Relaxed structures: R-3m MgAl2Se4(0001) on R-3m GeSb2Te4(0001)

4 cells of MgAl2Se4(0001) on 3 of GeSb2Te4(0001), with [11-20] along [10-10]; the film is strained by −4.8% and −4.8% in the plane and +4.2% along its normal. The learned potential PET-MAD placed the film on the substrate, for up to three pairs of terminations. DFT then relaxed up to 6 Å on each side of the interface, with the rest of the substrate held and the rest of the film rigid, and the same atoms of each slab alone.

The interface (16 Al, 6 Ge, 8 Mg, 12 Sb, 32 Se and 24 Te atoms), relaxed in r2SCAN+rVV10:
98
Lattice="0 7.3783 0 -6.3898 -3.6891 0 0 0 64.8" pbc="T T F"
Te -6.388 -1.229 6.75
Te -2.128 -1.229 6.75
Te -4.258 2.46 6.75
Sb -6.384 1.232 8.449
Sb -2.124 1.232 8.449
Sb -4.254 4.921 8.449
Te -6.388 -3.687 10.459
Te -4.258 0.002 10.459
Te -2.129 3.691 10.459
Ge -2.13 -1.23 12.116
Ge -4.26 2.459 12.116
Ge 0 2.459 12.116
Te -4.26 -2.459 13.805
Te -2.13 1.23 13.805
Te 0 4.919 13.805
Sb -4.26 0 15.813
Sb 0 0 15.813
Sb -2.13 3.689 15.813
Te -2.13 -1.23 17.513
Te -4.26 2.459 17.513
Te 0 2.459 17.513
Te -4.26 -2.459 20.468
Te -2.13 1.23 20.468
Te 0 4.919 20.468
Sb -4.26 0 22.168
Sb 0 0 22.168
Sb -2.13 3.689 22.168
Te -2.13 -1.23 24.177
Te -4.26 2.459 24.177
Te 0 2.459 24.177
Ge -4.26 -2.459 25.866
Ge -2.13 1.23 25.866
Ge 0 4.919 25.866
Te -4.26 -0.007 27.539
Te -0.013 0.004 27.54
Te -2.118 3.691 27.542
Sb -2.134 -1.229 29.547
Sb -4.258 2.456 29.535
Sb -0.001 2.459 29.544
Te -6.364 1.248 31.227
Te -2.156 1.244 31.231
Te -4.267 4.889 31.234
Se -4.24 2.558 34.846
Se -4.24 -1.115 34.864
Se -1.027 0.708 34.865
Se -1.06 4.395 34.866
Al -6.368 -1.13 36.006
Al -3.165 0.721 35.999
Al -6.365 2.546 36
Al -3.188 4.406 35.999
Se -6.371 -1.123 38.279
Se -3.174 0.723 38.272
Se -6.37 2.563 38.274
Se -3.178 4.411 38.273
Mg -4.241 -1.122 39.772
Mg -1.046 0.722 39.772
Mg -4.241 2.567 39.772
Mg -1.046 4.411 39.772
Se -5.306 -2.968 41.274
Se -2.111 -1.124 41.274
Se -5.306 0.721 41.274
Se -2.111 2.566 41.274
Al -5.303 -2.968 43.555
Al -2.108 -1.123 43.555
Al -5.303 0.721 43.555
Al -2.108 2.566 43.555
Se -4.239 -1.123 44.7
Se -1.044 0.721 44.7
Se -4.239 2.566 44.7
Se -1.044 4.41 44.7
Se -5.301 -2.968 48.241
Se -2.106 -1.124 48.241
Se -5.301 0.721 48.241
Se -2.106 2.565 48.241
Al -4.237 -1.124 49.385
Al -1.042 0.721 49.385
Al -4.237 2.565 49.385
Al -1.042 4.41 49.385
Se -4.242 -1.122 51.665
Se -1.047 0.723 51.665
Se -4.242 2.567 51.665
Se -1.047 4.412 51.665
Mg -5.306 -2.967 53.169
Mg -2.111 -1.122 53.169
Mg -5.306 0.722 53.169
Mg -2.111 2.567 53.169
Se -6.37 -1.125 54.656
Se -3.175 0.72 54.656
Se -6.37 2.565 54.656
Se -3.175 4.409 54.656
Al -6.366 -1.145 56.929
Al -3.171 0.699 56.929
Al -6.366 2.544 56.929
Al -3.171 4.389 56.929
Se -5.301 -2.99 58.07
Se -2.106 -1.146 58.07
Se -5.301 0.699 58.07
Se -2.106 2.543 58.07

The strained slab of R-3m MgAl2Se4(0001) alone (16 Al, 8 Mg and 32 Se atoms), relaxed in r2SCAN+rVV10:
56
Lattice="0 7.3783 0 -6.3898 -3.6891 0 0 0 38.4" pbc="T T F"
Se -4.233 -1.126 7.587
Se -1.041 0.721 7.59
Se -4.235 2.565 7.595
Se -1.037 4.402 7.59
Al -6.36 -1.129 8.733
Al -3.168 0.716 8.73
Al -6.367 2.564 8.733
Al -3.168 4.41 8.731
Se -6.374 -1.122 11.006
Se -3.177 0.724 11.006
Se -6.374 2.569 11.006
Se -3.176 4.413 11.006
Mg -4.242 -1.12 12.505
Mg -1.047 0.725 12.505
Mg -4.242 2.57 12.505
Mg -1.047 4.414 12.505
Se -5.307 -2.965 14.007
Se -2.112 -1.121 14.007
Se -5.307 0.724 14.007
Se -2.112 2.568 14.007
Al -5.304 -2.965 16.288
Al -2.109 -1.121 16.288
Al -5.304 0.724 16.288
Al -2.109 2.569 16.288
Se -4.24 -1.121 17.432
Se -1.045 0.724 17.432
Se -4.24 2.568 17.432
Se -1.045 4.413 17.432
Se -5.302 -2.966 20.973
Se -2.107 -1.121 20.973
Se -5.302 0.724 20.973
Se -2.107 2.568 20.973
Al -4.237 -1.121 22.117
Al -1.043 0.723 22.117
Al -4.237 2.568 22.117
Al -1.043 4.412 22.117
Se -4.243 -1.119 24.398
Se -1.048 0.726 24.398
Se -4.243 2.57 24.398
Se -1.048 4.415 24.398
Mg -5.307 -2.964 25.901
Mg -2.112 -1.12 25.901
Mg -5.307 0.725 25.901
Mg -2.112 2.57 25.901
Se -6.371 -1.122 27.388
Se -3.176 0.723 27.388
Se -6.371 2.567 27.388
Se -3.176 4.412 27.388
Al -6.367 -1.142 29.661
Al -3.172 0.702 29.661
Al -6.367 2.547 29.661
Al -3.172 4.391 29.661
Se -5.302 -2.987 30.802
Se -2.107 -1.143 30.802
Se -5.302 0.702 30.802
Se -2.107 2.546 30.802
